Relaxed structures: P-31m Ta2N(0001) on Pm-3m LuMg(111)

1 cell of Ta2N(0001) on 1 of LuMg(111), with [1-210] along [10-1]; the film is strained by −0.6% and −0.6% in the plane and +0.8% along its normal. The learned potential PET-MAD placed the film on the substrate, for up to three pairs of terminations. DFT then relaxed up to 6 Å on each side of the interface, with the rest of the substrate held and the rest of the film rigid, and the same atoms of each slab alone.

The interface (6 Lu, 6 Mg, 9 N and 18 Ta atoms), relaxed in r2SCAN+rVV10:
39
Lattice="5.2462 0 0 -2.6231 4.5434 0 0 0 38.4" pbc="T T F"
Mg 0.003 3.028 6.532
Lu 2.625 1.51 7.651
Mg 2.625 4.538 8.307
Lu 0 3.03 9.532
Mg 2.626 1.513 10.717
Lu 0 0 11.664
Mg 0 3.029 12.735
Lu 2.66 1.514 13.857
Mg 0.12 0.039 14.699
Lu 0.863 3.656 16.939
Lu 3.607 2.088 17.062
Mg 0.957 0.62 17.309
N 4.415 0.505 18.438
N -0.826 3.577 18.445
Ta 2.678 0.496 19.705
Ta 0.015 2.032 19.694
Ta 2.675 3.576 19.723
N 1.788 2.034 20.931
Ta 0.912 0.525 22.137
Ta 3.544 2.038 22.139
Ta 0.909 3.557 22.136
N 4.409 0.52 23.396
N -0.836 3.551 23.396
Ta 0.038 2.035 24.649
Ta 2.66 3.549 24.648
Ta 2.657 0.521 24.65
N 1.785 2.035 25.872
Ta 0.909 0.519 27.092
Ta 3.535 2.034 27.092
Ta 0.912 3.552 27.09
N 4.409 0.522 28.349
N -0.836 3.551 28.347
Ta 2.658 0.526 29.594
Ta 0.046 2.035 29.593
Ta 2.659 3.544 29.593
N 1.785 2.038 30.802
Ta 0.879 0.48 31.966
Ta 3.581 2.033 31.971
Ta 0.883 3.599 31.966

The strained slab of P-31m Ta2N(0001) alone (9 N and 18 Ta atoms), relaxed in r2SCAN+rVV10:
27
Lattice="5.2462 0 0 -2.6231 4.5434 0 0 0 26.88" pbc="T T F"
N 4.461 0.545 6.831
N -0.788 3.575 6.831
Ta 2.732 0.511 7.763
Ta 0.048 2.061 7.764
Ta 2.73 3.607 7.763
N 1.837 2.059 9.028
Ta 0.958 0.537 10.204
Ta 3.599 2.06 10.204
Ta 0.956 3.586 10.204
N 4.458 0.543 11.473
N -0.787 3.572 11.472
Ta 2.707 0.542 12.735
Ta 0.088 2.056 12.733
Ta 2.71 3.57 12.732
N 1.835 2.057 13.956
Ta 0.959 0.541 15.177
Ta 3.585 2.055 15.177
Ta 0.962 3.574 15.175
N 4.459 0.543 16.433
N -0.786 3.572 16.431
Ta 2.708 0.548 17.679
Ta 0.096 2.056 17.677
Ta 2.709 3.565 17.677
N 1.835 2.059 18.887
Ta 0.929 0.502 20.05
Ta 3.631 2.054 20.056
Ta 0.933 3.62 20.05

The interface (6 Lu, 6 Mg, 9 N and 18 Ta atoms), relaxed in r2SCAN+rVV10:
39
Lattice="5.2462 0 0 -2.6231 4.5434 0 0 0 40.32" pbc="T T F"
Mg 0.003 3.028 6.958
Lu 2.625 1.51 8.076
Mg 2.625 4.538 8.732
Lu 0 3.03 9.957
Mg 2.626 1.513 11.142
Lu 0 0 12.089
Mg 0 3.029 13.16
Lu 2.644 1.507 14.488
Mg -2.586 4.534 15.017
Lu -0.081 3.039 16.842
Mg 2.477 1.549 17.659
Lu 2.431 4.52 17.801
N 1.291 2.945 18.78
Ta 0.462 1.501 20.14
Ta 0.383 4.41 20.12
Ta 2.996 2.92 20.216
N 3.909 1.369 21.374
Ta 2.156 1.357 22.59
Ta -0.463 2.886 22.594
Ta 2.144 4.397 22.572
N 1.286 2.881 23.832
N -1.35 4.396 23.841
Ta 0.409 1.361 25.09
Ta 3.034 2.878 25.087
Ta 0.411 4.394 25.089
N 3.907 1.363 26.311
Ta 2.157 1.366 27.53
Ta -0.463 2.878 27.532
Ta 2.159 4.39 27.532
N 1.282 2.877 28.793
N -1.339 4.395 28.787
Ta 0.414 1.36 30.048
Ta 3.035 2.883 30.041
Ta 0.409 4.39 30.045
N 3.904 1.367 31.228
Ta 2.116 1.35 32.449
Ta -0.465 2.916 32.453
Ta 2.185 4.372 32.455
N -1.341 4.393 33.425

The strained slab of P-31m Ta2N(0001) alone (9 N and 18 Ta atoms), relaxed in r2SCAN+rVV10:
27
Lattice="5.2462 0 0 -2.6231 4.5434 0 0 0 28" pbc="T T F"
N 1.288 2.906 6.879
Ta 0.445 1.409 7.873
Ta 2.993 2.924 7.872
Ta 0.397 4.369 7.871
N 3.901 1.385 9.095
Ta 2.15 1.387 10.265
Ta -0.467 2.896 10.269
Ta 2.148 4.41 10.265
N 1.279 2.897 11.519
N -1.346 4.414 11.527
Ta 0.402 1.381 12.78
Ta 3.028 2.897 12.777
Ta 0.405 4.413 12.778
N 3.901 1.383 14.001
Ta 2.151 1.385 15.22
Ta -0.469 2.897 15.222
Ta 2.153 4.409 15.222
N 1.276 2.897 16.483
N -1.345 4.415 16.477
Ta 0.407 1.379 17.738
Ta 3.028 2.903 17.731
Ta 0.402 4.41 17.735
N 3.898 1.387 18.918
Ta 2.11 1.37 20.139
Ta -0.472 2.936 20.143
Ta 2.179 4.391 20.145
N -1.348 4.413 21.115

The interface (6 Lu, 6 Mg, 9 N and 18 Ta atoms), relaxed in r2SCAN+rVV10:
39
Lattice="5.2462 0 0 -2.6231 4.5434 0 0 0 40.32" pbc="T T F"
Lu 0.001 0.002 7.207
Mg 0.002 3.03 8.229
Lu 2.627 1.516 9.171
Mg 0.003 0 10.309
Lu -0.002 3.029 11.395
Mg 2.623 1.514 12.418
Lu 0 0 13.489
Mg -0.003 3.026 14.678
Lu 2.626 1.51 15.488
Mg 2.635 4.503 16.713
Lu -0.011 3.001 18.163
Mg 2.512 1.497 18.525
N 0.692 1.545 19.716
N 0.623 4.5 19.726
Ta 1.515 0.019 20.93
Ta 4.199 1.466 20.892
Ta 1.528 3.058 20.928
N 3.297 3.007 22.153
Ta 2.418 1.482 23.325
Ta -0.192 3.003 23.326
Ta 2.418 4.527 23.353
N 0.674 1.496 24.594
N 0.666 4.517 24.593
Ta 4.166 1.491 25.853
Ta 1.547 3.006 25.852
Ta -1.077 4.519 25.851
N 3.294 3.006 27.075
Ta 2.417 1.49 28.296
Ta -0.203 3.005 28.295
Ta 2.421 4.523 28.293
N 0.673 4.522 29.55
N 0.671 1.492 29.552
Ta 4.167 1.497 30.797
Ta 1.554 3.006 30.796
Ta -1.079 4.515 30.796
N 3.294 3.008 32.005
Ta 5.015 0.026 33.169
Ta 2.388 1.451 33.169
Ta -0.157 3.004 33.174
